Relaxed structures from a DFT study of these cases:
- an O vacancy with added F near the interface of amorphous HfO2 on amorphous InGaZnO4
- an O vacancy near the interface of amorphous HfO2 on amorphous InGaZnO4

They can include metastable forms and reference structures, such as a clean host or a free molecule. Learned potentials proposed many of the starting structures, and made any amorphous part.

A periodic cell (Ga20Hf40In20O159Zn20, charge +1, net moment 1 μB), relaxed in HSE06:
259
Lattice="11 0 0 0 11 0 0 0 26.3517" pbc="T T T"
O 7.891 1.091 0.041
O 6.04 8.427 0.13
In 1.695 9.325 0.266
O 5.165 0.094 0.478
O 4.319 5.738 0.453
Ga 0.811 4.333 0.723
O 3.416 8.293 0.679
In 9.566 2.112 0.939
O 10.338 5.604 0.856
Zn 5.206 2.036 1.024
O 0.18 7.974 1.128
O 7.659 9.819 1.507
Zn 6.957 7.5 1.617
O 7.165 5.434 1.709
In 4.831 9.582 1.834
In 1.865 1.042 1.938
In 9.687 9.557 1.905
O 0.725 10.3 1.869
O 0.715 2.83 1.977
O 1.802 5.369 1.982
Zn 7.257 0.616 2.073
O 3.619 2.16 2.214
Ga 8.981 5.527 2.238
In 3.612 6.62 2.234
O 8.772 7.478 2.312
O 6.605 2.435 2.352
Ga 0.639 6.784 2.477
O 9.23 3.681 2.647
O 9.255 0.868 2.674
O 5.334 7.769 2.793
O 3.192 10.446 2.831
Zn 2.953 3.792 2.922
Zn 6.198 4.225 2.989
O 1.969 7.84 3.13
O 5.852 10.864 3.414
O 4.478 4.931 3.472
O 10.444 5.946 3.627
Ga 1.618 9.631 3.6
Zn 4.22 0.93 3.718
Zn 8.15 2.463 3.842
In 0.107 3.876 3.789
O 10.307 9.322 3.958
O 1.227 0.615 4.107
O 7.656 6.053 4.542
In 9.11 7.634 4.542
In 10.202 0.41 4.638
O 1.993 4.047 4.597
In 5.787 7.243 4.762
O 6.755 3.376 4.941
Ga 6.855 10.435 4.874
O 3.669 6.888 4.986
O 7.289 8.701 4.984
O 8.18 0.749 5.234
O 10.269 2.661 5.206
O 3.742 1.72 5.397
O 2.062 9.461 5.457
In 3.626 4.892 5.561
Ga 7.267 4.861 5.896
Zn 5.448 2.196 6.013
In 2.028 0.65 6.112
Ga 3.011 8.068 6.182
O 5.644 5.666 6.313
O 6.002 0.137 6.354
O 9.967 7.545 6.463
O 0.001 10.819 6.539
O 4.768 8.535 6.717
Zn 0.391 8.873 6.767
Ga 10.7 3.101 6.946
Ga 7.791 1.064 7.123
O 8.391 4.926 7.349
O 0.144 4.816 7.415
O 1.84 7.525 7.474
Ga 4.908 10.194 7.485
O 6.522 2.377 7.575
O 3.302 4.577 7.595
Ga 9.809 6.119 7.567
O 1.052 1.971 7.654
Zn 5.625 7.047 7.71
O 3.176 10.784 7.74
O 9.275 2.215 7.76
O 8.549 10.615 7.986
Zn 1.773 5.691 8.144
In 10.402 0.491 8.512
O 7.276 7.386 8.632
In 7.793 3.524 8.928
O 0.644 9.671 8.909
Zn 2.173 2.349 9.126
O 5.773 10.41 9.064
Ga 4.32 4.606 9.196
In 7.638 9.295 9.234
O 4.576 6.577 9.262
O 10.342 6.678 9.316
Ga 2.437 10.088 9.297
Zn 5.586 1.455 9.445
O 4.034 2.721 9.551
O 6.151 4.595 9.727
O 7.438 1.689 9.838
Ga 10.978 8.332 10.009
O 3.677 9.003 10.098
O 2.564 5.489 10.181
O 2.203 0.551 10.365
O 9.226 3.978 10.394
In 6.447 6.598 10.444
O 9.36 9.026 10.538
O 10.158 1.069 10.559
Ga 3.286 7.214 10.559
Ga 9.7 5.705 10.779
O 1.534 2.986 10.904
O 1.447 7.93 11.064
O 6.622 8.793 11.092
Ga 5.059 9.887 11.096
O 5.204 0.713 11.319
In 8.132 0.989 11.513
Zn 0.721 0.307 11.595
In 3.535 1.878 11.593
In 10.577 2.972 11.624
O 8.207 6.368 11.582
Ga 1.998 4.603 11.765
O 0.109 5.161 11.849
O 4.76 6.736 11.943
O 3.742 3.911 12.169
In 8.562 8.432 12.377
O 0.217 9.825 12.64
Ga 4.868 5.13 12.835
O 4.408 9.448 12.792
Ga 1.032 8.202 12.929
O 8.152 10.625 13.006
O 10.819 1.55 13.132
O 7.515 2.256 13.084
O 2.671 1.009 13.291
Zn 7.784 4.157 13.286
O 2.046 6.545 13.323
O 10.372 7.357 13.316
Zn 5.58 8.15 13.476
O 1.374 3.869 13.552
O 7.381 7.852 13.919
Zn 10.117 10.748 13.872
O 9.602 4.284 13.961
Hf 0.175 5.579 14.007
Zn 3.315 10.293 14.061
Hf 1.403 2.074 14.419
O 1.911 8.733 14.637
Hf 7.328 0.917 14.68
O 4.35 5.404 14.658
O 5.55 2.235 15.233
O 7.36 4.933 15.194
Hf 2.981 7.024 15.163
Zn 8.353 6.991 15.263
O 4.75 8.061 15.332
O 8.892 10.815 15.424
O 0.605 0.228 15.503
Hf 5.602 4.17 15.605
O 1.515 5.675 15.74
O 8.376 2.264 15.763
O 9.994 6.061 15.801
O 5.988 10.775 15.763
O 2.816 2.514 15.901
O 0.073 2.709 15.937
O 3.276 10.621 15.988
Hf 9.233 4.107 16.102
Hf 4.432 1.144 16.608
Hf 9.966 1.057 16.572
Hf 1.401 9.686 16.618
O 7.636 8.05 16.797
Hf 5.838 8.956 16.764
O 2.426 7.785 17.073
O 10.796 8.268 17.092
Hf 0.573 6.419 17.411
Hf 1.687 3.29 17.483
O 5.408 4.369 17.494
O 10.826 4.369 17.547
O 8.224 4.716 17.75
O 10.377 10.599 17.911
O 5.199 7.38 17.98
O 5.778 1.46 18.082
Hf 9.073 8.811 18.184
O 9.307 2.058 18.255
O 3.395 2.248 18.299
O 2.216 10.271 18.308
O 5.032 9.915 18.44
O 2.033 5.133 18.503
Hf 6.698 6.04 18.452
O 7.893 10.393 18.588
O 0.947 1.972 18.693
Hf 3.503 8.497 19.035
O 8.054 7.285 19.226
Hf 5.116 3.15 19.258
Hf 9.773 3.873 19.26
O 10.53 6.099 19.269
Hf 9.596 0.542 19.647
O 1.612 7.761 19.637
Hf 2.469 0.825 19.717
Hf 6.265 0.234 19.773
O 5.724 5.231 19.89
O 9.957 8.809 20.007
O 6.775 2.496 20.207
O 4.49 1.255 20.39
O 8.448 4.853 20.367
Hf 1.35 5.782 20.358
O 0.415 0.165 20.604
O 2.934 9.91 20.594
O 9.607 2.313 20.741
O 0.344 4.073 20.688
O 4.192 7.58 20.663
O 4.04 3.787 20.85
O 8.075 0.179 20.936
Hf 9.234 6.719 20.9
Hf 0.732 9.117 21.055
O 2.189 1.973 21.415
O 5.948 9.9 21.419
Hf 4.594 5.688 21.698
O 0.14 7.012 21.726
Hf 7.538 3.577 21.762
Hf 0.306 2.284 21.895
O 7.898 7.813 21.892
O 2.481 5.907 21.992
Hf 4.14 9.209 22.27
Hf 4.075 2.311 22.365
O 6.457 5.183 22.359
Hf 7.867 9.771 22.408
O 2.043 8.679 22.588
O 10.05 9.534 22.565
O 4.006 0.205 22.849
O 8.907 5.527 22.753
O 6.137 2.453 22.872
O 5.04 7.373 23.085
O 8.715 2.855 23.248
O 4.095 4.275 23.261
O 0.525 0.841 23.441
O 0.39 3.421 23.524
Hf 1.501 6.958 23.467
Hf 7.209 6.711 23.565
O 8.478 0.087 24.009
O 7.177 8.771 24.105
O 3.204 2.078 24.305
Hf 9.639 4.438 24.348
Hf 10.365 10.406 24.381
O 3.939 9.259 24.498
O 6.087 0.337 24.585
Hf 7.289 2.01 24.574
O 0.06 6.027 24.577
O 2.929 6.357 24.703
Hf 4.093 0.227 24.893
O 5.867 5.888 24.932
O 0.601 8.627 24.898
Hf 1.156 2.051 25.003
Hf 3.935 4.379 25.227
O 8.509 6.356 25.161
Hf 4.557 7.441 25.356
O 8.134 3.672 25.522
O 5.489 3.101 25.766
Hf 7.255 10.04 25.787
O 10.783 0.771 25.921
O 10.666 3.315 25.924
Hf 10.138 7.286 25.862
O 9.269 9.231 25.865
O 2.189 3.695 25.998
O 2.354 0.371 26.13
Zn 6.755 4.795 26.292

A periodic cell (Ga20Hf40In20O159Zn20), relaxed in HSE06:
259
Lattice="11 0 0 0 11 0 0 0 26.3517" pbc="T T T"
O 7.798 1.058 0.028
O 6.023 8.413 0.12
In 1.685 9.322 0.244
O 5.128 0.083 0.447
O 4.331 5.744 0.439
Ga 0.855 4.345 0.725
O 3.405 8.291 0.667
In 9.432 2.199 0.86
O 10.364 5.622 0.904
Zn 5.213 2.023 1
O 0.183 7.992 1.113
O 7.638 9.803 1.508
Zn 6.983 7.565 1.641
O 7.179 5.472 1.738
In 4.812 9.585 1.817
O 0.732 10.317 1.849
In 1.863 1.06 1.929
In 9.691 9.604 1.883
O 0.808 2.892 2.014
O 1.833 5.405 1.966
Zn 7.253 0.609 2.075
O 3.642 2.161 2.2
In 3.627 6.623 2.231
O 6.627 2.454 2.307
Ga 8.991 5.553 2.284
O 8.803 7.506 2.319
Ga 0.642 6.794 2.457
O 9.254 0.896 2.616
O 9.242 3.695 2.647
O 5.34 7.789 2.79
O 3.193 10.459 2.822
Zn 2.95 3.786 2.922
Zn 6.188 4.229 2.959
O 1.966 7.855 3.125
O 5.854 10.881 3.402
O 4.479 4.934 3.462
O 10.465 5.962 3.642
Ga 1.618 9.643 3.592
Zn 4.22 0.94 3.712
Zn 8.152 2.478 3.821
In 0.125 3.895 3.794
O 10.323 9.362 3.938
O 1.244 0.635 4.092
O 7.689 6.073 4.529
In 9.139 7.668 4.543
In 10.221 0.444 4.616
O 2.012 4.067 4.607
In 5.812 7.254 4.756
O 6.768 3.388 4.931
Ga 6.863 10.45 4.858
O 3.698 6.906 4.97
O 7.308 8.719 4.961
O 8.195 0.764 5.203
O 10.299 2.671 5.206
O 3.766 1.734 5.394
O 2.094 9.483 5.444
In 3.632 4.917 5.573
Ga 7.298 4.875 5.881
Zn 5.471 2.206 6.025
In 2.052 0.661 6.106
Ga 3.04 8.087 6.17
O 6.024 0.148 6.342
O 5.671 5.68 6.301
O 9.997 7.563 6.452
O 0.029 10.833 6.51
O 4.794 8.553 6.713
Zn 0.431 8.88 6.773
Ga 10.738 3.113 6.949
Ga 7.825 1.062 7.105
O 8.438 4.929 7.317
O 0.194 4.825 7.411
O 1.867 7.519 7.439
Ga 9.857 6.124 7.547
Ga 4.934 10.214 7.489
O 6.564 2.367 7.581
O 3.329 4.601 7.612
O 1.095 1.985 7.656
O 9.31 2.207 7.739
Zn 5.644 7.059 7.709
O 3.202 10.8 7.734
O 8.58 10.611 7.955
Zn 1.805 5.721 8.219
In 10.446 0.481 8.479
O 7.297 7.412 8.609
In 7.833 3.504 8.914
O 0.691 9.666 8.864
Zn 2.229 2.373 9.131
O 5.802 10.448 9.06
Ga 4.385 4.613 9.191
In 7.665 9.313 9.229
O 4.613 6.566 9.267
O 10.426 6.707 9.283
Ga 2.468 10.112 9.302
Zn 5.647 1.473 9.52
O 4.093 2.751 9.552
O 6.219 4.607 9.697
O 7.509 1.679 9.902
Ga 0.011 8.364 10
O 3.709 8.999 10.064
O 2.545 5.572 10.227
O 9.326 4.016 10.261
O 2.212 0.58 10.356
In 6.486 6.617 10.442
O 10.261 1.055 10.506
O 9.406 9.086 10.516
Ga 3.365 7.224 10.611
Ga 9.751 5.732 10.735
O 1.654 3.089 10.915
O 1.455 8.013 11.103
O 6.642 8.835 11.066
Ga 5.075 9.911 11.081
O 5.154 0.734 11.336
In 8.297 0.898 11.528
In 10.676 2.981 11.452
O 8.286 6.464 11.478
In 3.539 1.971 11.626
Zn 0.79 0.273 11.651
Ga 2.074 4.743 11.903
O 0.06 5.142 11.89
O 4.835 6.676 11.954
O 3.801 3.977 12.227
In 8.602 8.462 12.378
O 4.387 9.407 12.735
O 0.221 9.876 12.768
Ga 5.168 5.012 12.867
Ga 1.026 8.218 12.947
O 10.765 1.617 13.045
O 7.596 2.189 13.013
O 8.284 10.532 13.029
Zn 7.586 4.176 13.133
O 2.587 1.01 13.253
O 2.041 6.44 13.27
O 10.394 7.369 13.36
Zn 5.559 8.081 13.421
O 1.304 3.891 13.577
O 7.369 7.808 13.844
Zn 10.044 10.898 13.935
Hf 0.052 5.563 14.033
Zn 3.335 10.306 13.982
O 9.285 4.551 14.063
Hf 1.3 2.093 14.369
O 1.97 8.64 14.593
Hf 7.171 1.241 14.738
O 4.423 5.365 14.687
O 5.279 2.262 15.111
Hf 3.03 6.867 15.102
Zn 8.268 7.105 15.314
O 4.716 8.062 15.27
O 0.62 0.176 15.525
O 8.882 0.551 15.499
O 7.598 3.013 15.639
Hf 5.791 4.193 15.63
O 5.952 10.862 15.731
O 10.897 2.792 15.81
O 1.467 5.636 15.751
O 2.662 2.469 15.885
O 9.962 6.142 15.932
O 3.311 10.576 15.919
O 7.186 5.596 16.079
Hf 9.099 4.287 16.222
Hf 4.337 1.193 16.545
Hf 1.502 9.575 16.498
O 7.657 8.426 16.692
Hf 5.761 9.039 16.679
Hf 10.26 1.109 16.818
O 2.462 7.707 17.04
O 10.835 8.304 17.11
Hf 1.671 3.34 17.426
Hf 0.577 6.438 17.441
O 5.233 4.254 17.465
O 10.8 4.337 17.582
O 5.19 7.395 17.912
O 5.668 1.438 18.039
O 8.249 4.542 18.04
O 10.263 10.542 18.032
Hf 9.035 8.809 18.18
O 2.217 10.204 18.228
O 0.851 1.796 18.341
O 9.207 2.018 18.297
O 3.281 2.273 18.319
Hf 6.65 5.976 18.26
O 4.988 9.887 18.442
O 2.037 5.139 18.503
O 7.839 10.365 18.741
Hf 3.509 8.429 18.972
O 8.053 7.175 19.078
Hf 5.047 3.127 19.218
Hf 9.744 3.842 19.31
O 10.525 6.047 19.306
Hf 2.403 0.748 19.643
O 1.58 7.716 19.591
Hf 9.446 0.496 19.72
Hf 6.17 0.2 19.776
O 5.751 5.153 19.807
O 9.897 8.721 20.048
O 6.703 2.41 20.164
O 4.398 1.211 20.355
Hf 1.334 5.731 20.362
O 2.87 9.866 20.549
O 0.359 0.14 20.56
O 0.43 3.956 20.64
O 8.556 4.798 20.583
O 4.162 7.523 20.625
O 9.563 2.273 20.795
O 3.996 3.78 20.834
Hf 9.201 6.739 20.892
O 7.96 0.222 21.048
Hf 0.716 9.067 21.004
O 2.141 1.912 21.335
O 5.871 9.861 21.403
Hf 7.425 3.489 21.708
Hf 4.59 5.657 21.65
O 0.129 6.98 21.721
O 7.787 7.805 21.828
Hf 0.286 2.224 21.884
O 2.469 5.897 21.997
Hf 4.091 9.171 22.241
Hf 4 2.275 22.324
O 6.45 5.153 22.33
Hf 7.811 9.748 22.424
O 1.996 8.659 22.565
O 9.975 9.518 22.562
O 3.946 0.162 22.817
O 6.036 2.388 22.842
O 8.931 5.709 22.884
O 5.01 7.353 23.066
O 4.072 4.255 23.242
O 8.552 2.945 23.291
O 0.508 0.81 23.438
O 0.295 3.387 23.509
Hf 7.197 6.698 23.543
Hf 1.471 6.942 23.465
O 8.438 0.053 24.03
O 7.168 8.724 24.117
O 3.133 2.037 24.243
Hf 9.609 4.432 24.361
Hf 10.324 10.393 24.372
O 6.046 0.29 24.541
O 3.892 9.236 24.485
Hf 7.147 2.035 24.607
O 0.041 6.014 24.61
O 2.912 6.35 24.699
Hf 4.048 0.209 24.855
O 5.843 5.84 24.898
O 0.57 8.617 24.887
Hf 1.122 2.044 25.004
Hf 3.964 4.383 25.206
O 8.44 6.304 25.287
Hf 4.542 7.431 25.341
O 5.478 3.014 25.675
O 8.181 3.595 25.666
Hf 7.231 10.033 25.777
O 10.708 0.804 25.899
O 10.697 3.353 25.943
Hf 10.112 7.272 25.888
O 9.249 9.22 25.879
O 2.215 3.682 25.976
O 2.312 0.378 26.107
Zn 6.923 4.966 26.261

A periodic cell (Ga20Hf40In20O159Zn20), relaxed in HSE06:
259
Lattice="11 0 0 0 11 0 0 0 26.3517" pbc="T T T"
O 7.842 1.055 0.034
O 6.043 8.419 0.121
In 1.699 9.324 0.257
O 4.342 5.742 0.445
O 5.142 0.094 0.464
Ga 0.867 4.346 0.731
O 3.422 8.293 0.673
In 9.473 2.189 0.877
O 10.376 5.623 0.893
Zn 5.222 2.033 1.009
O 0.188 7.995 1.123
O 7.653 9.806 1.51
Zn 6.985 7.543 1.632
O 7.186 5.461 1.727
In 4.826 9.59 1.826
In 1.872 1.061 1.936
In 9.698 9.597 1.89
O 0.739 10.319 1.858
O 0.806 2.888 2.016
O 1.839 5.406 1.974
Zn 7.264 0.613 2.073
O 3.648 2.164 2.207
In 3.633 6.626 2.233
O 6.637 2.456 2.315
Ga 9.001 5.549 2.264
O 8.801 7.498 2.321
Ga 0.649 6.797 2.466
O 9.262 0.898 2.633
O 9.251 3.696 2.644
O 5.348 7.788 2.791
O 3.198 10.459 2.83
Zn 2.957 3.789 2.927
Zn 6.199 4.234 2.972
O 1.973 7.86 3.126
O 5.861 10.885 3.406
O 4.484 4.938 3.466
O 10.466 5.962 3.64
Ga 1.619 9.647 3.597
Zn 4.224 0.939 3.719
Zn 8.159 2.481 3.826
In 0.125 3.895 3.799
O 10.32 9.359 3.946
O 1.239 0.64 4.1
O 7.679 6.077 4.544
In 9.132 7.665 4.543
In 10.216 0.442 4.626
O 2.012 4.069 4.608
In 5.807 7.263 4.762
O 6.767 3.395 4.926
Ga 6.865 10.458 4.868
O 3.688 6.911 4.973
O 7.306 8.726 4.969
O 8.192 0.772 5.218
O 10.287 2.679 5.211
O 3.756 1.736 5.396
O 2.076 9.486 5.45
In 3.632 4.921 5.572
Ga 7.283 4.877 5.892
Zn 5.46 2.216 6.019
In 2.038 0.672 6.115
Ga 3.026 8.091 6.17
O 6.014 0.16 6.345
O 5.657 5.682 6.303
O 9.983 7.571 6.458
O 0.015 10.843 6.528
O 4.783 8.562 6.702
Zn 0.412 8.893 6.781
Ga 10.717 3.122 6.956
Ga 7.81 1.085 7.117
O 8.409 4.942 7.342
O 0.163 4.838 7.412
O 1.854 7.536 7.45
Ga 4.919 10.22 7.482
O 6.549 2.399 7.568
O 3.307 4.609 7.604
Ga 9.826 6.139 7.559
O 1.073 1.996 7.664
Zn 5.626 7.067 7.703
O 3.183 10.795 7.733
O 9.292 2.229 7.758
O 8.562 10.635 7.974
Zn 1.783 5.723 8.186
In 10.425 0.503 8.504
O 7.276 7.424 8.606
In 7.8 3.532 8.935
O 0.661 9.68 8.889
O 5.778 10.45 9.057
Zn 2.177 2.385 9.158
Ga 4.323 4.631 9.211
In 7.637 9.327 9.232
O 4.579 6.598 9.251
O 10.38 6.705 9.298
Ga 2.448 10.115 9.302
Zn 5.595 1.473 9.502
O 4.051 2.754 9.56
O 6.165 4.621 9.714
O 7.451 1.702 9.877
Ga 10.979 8.366 10.013
O 3.679 9.015 10.097
O 2.571 5.519 10.215
O 2.197 0.589 10.349
O 9.259 3.997 10.356
In 6.452 6.63 10.43
O 10.218 1.094 10.537
O 9.366 9.08 10.523
Ga 3.323 7.223 10.594
Ga 9.715 5.726 10.753
O 1.595 3.062 10.946
O 1.442 7.95 11.069
O 6.609 8.825 11.074
Ga 5.047 9.908 11.114
O 5.146 0.732 11.336
In 8.244 0.972 11.513
O 8.244 6.463 11.492
Zn 0.765 0.315 11.632
In 3.519 1.953 11.625
In 10.63 3.002 11.596
Ga 2.047 4.711 11.892
O 0.067 5.165 11.876
O 4.795 6.683 11.942
O 3.763 3.954 12.253
In 8.542 8.455 12.372
O 0.217 9.825 12.642
Ga 5.146 5.013 12.809
O 4.382 9.414 12.78
Ga 1.009 8.182 12.924
O 8.187 10.58 12.986
O 10.776 1.557 13.112
O 7.59 2.194 13.084
Zn 7.557 4.167 13.162
O 2.614 0.988 13.267
O 2 6.466 13.275
O 10.351 7.366 13.347
Zn 5.53 8.059 13.438
O 1.264 3.855 13.582
O 7.346 7.835 13.893
Zn 10.1 10.734 13.875
O 9.353 4.41 14.013
Hf 0.053 5.559 14.028
Zn 3.297 10.272 14.04
Hf 1.355 2.052 14.422
O 1.901 8.691 14.604
Hf 7.315 0.951 14.68
O 4.319 5.416 14.664
Hf 2.963 6.956 15.124
O 5.553 2.256 15.217
Zn 8.269 6.959 15.261
O 4.704 8.059 15.303
O 8.866 10.845 15.424
O 0.575 0.206 15.499
Hf 5.571 4.22 15.592
O 7.281 5.159 15.658
O 1.461 5.661 15.724
O 5.952 10.777 15.737
O 8.331 2.29 15.811
O 2.785 2.503 15.88
O 0.038 2.695 15.935
O 9.961 6.07 15.874
O 3.253 10.622 15.964
Hf 9.14 4.141 16.171
Hf 9.941 1.058 16.59
Hf 4.423 1.153 16.563
Hf 1.397 9.652 16.59
Hf 5.801 8.951 16.718
O 7.616 8.105 16.777
O 2.418 7.75 17.053
O 10.796 8.256 17.103
Hf 0.558 6.399 17.411
Hf 1.664 3.267 17.468
O 5.295 4.307 17.498
O 10.805 4.338 17.563
O 8.246 4.579 17.944
O 5.176 7.347 17.938
O 10.351 10.572 17.906
O 5.755 1.42 18.062
Hf 9.054 8.779 18.169
O 9.293 1.998 18.302
O 3.372 2.206 18.279
O 2.203 10.223 18.289
Hf 6.678 5.982 18.355
O 5.022 9.871 18.432
O 2.027 5.1 18.492
O 7.886 10.362 18.613
O 0.931 1.94 18.68
Hf 3.509 8.447 18.996
Hf 5.097 3.107 19.227
O 8.066 7.191 19.171
Hf 9.781 3.817 19.293
O 10.542 6.06 19.296
O 1.614 7.724 19.623
Hf 9.59 0.481 19.66
Hf 2.461 0.781 19.686
Hf 6.252 0.198 19.758
O 5.793 5.189 19.863
O 9.942 8.78 20.007
O 6.758 2.433 20.182
O 4.472 1.222 20.373
Hf 1.357 5.74 20.352
O 8.555 4.79 20.52
O 0.43 0.119 20.596
O 4.197 7.532 20.637
O 2.933 9.864 20.573
O 0.393 4.018 20.704
O 9.616 2.247 20.783
O 4.05 3.777 20.831
O 8.053 0.16 20.946
Hf 9.234 6.708 20.904
Hf 0.75 9.072 21.026
O 2.196 1.934 21.387
O 5.931 9.876 21.409
Hf 7.479 3.512 21.731
Hf 4.614 5.669 21.676
O 0.152 6.993 21.724
Hf 0.324 2.246 21.886
O 7.855 7.803 21.854
O 2.493 5.891 21.991
Hf 4.138 9.182 22.248
Hf 4.055 2.281 22.343
O 6.477 5.157 22.354
Hf 7.866 9.754 22.404
O 2.041 8.657 22.582
O 10.026 9.516 22.568
O 3.99 0.173 22.832
O 6.093 2.397 22.86
O 8.948 5.653 22.852
O 5.046 7.354 23.074
O 4.101 4.257 23.248
O 8.617 2.922 23.29
O 0.541 0.819 23.446
O 0.342 3.392 23.525
Hf 1.503 6.939 23.461
Hf 7.229 6.702 23.558
O 8.47 0.072 24.01
O 7.201 8.74 24.109
O 3.191 2.052 24.278
Hf 9.645 4.431 24.366
Hf 10.356 10.403 24.373
O 3.93 9.238 24.491
O 6.075 0.304 24.567
Hf 7.211 2.023 24.606
O 0.068 6.02 24.603
O 2.94 6.343 24.696
Hf 4.078 0.208 24.872
O 5.873 5.855 24.914
O 0.597 8.624 24.895
Hf 1.154 2.046 25.009
Hf 3.976 4.379 25.213
O 8.48 6.314 25.256
Hf 4.564 7.43 25.348
O 5.526 3.058 25.711
O 8.211 3.599 25.654
Hf 7.258 10.029 25.778
O 10.742 0.803 25.908
O 10.72 3.347 25.947
Hf 10.137 7.279 25.879
O 9.271 9.229 25.875
O 2.234 3.685 25.992
O 2.337 0.373 26.116
Zn 6.88 4.886 26.272
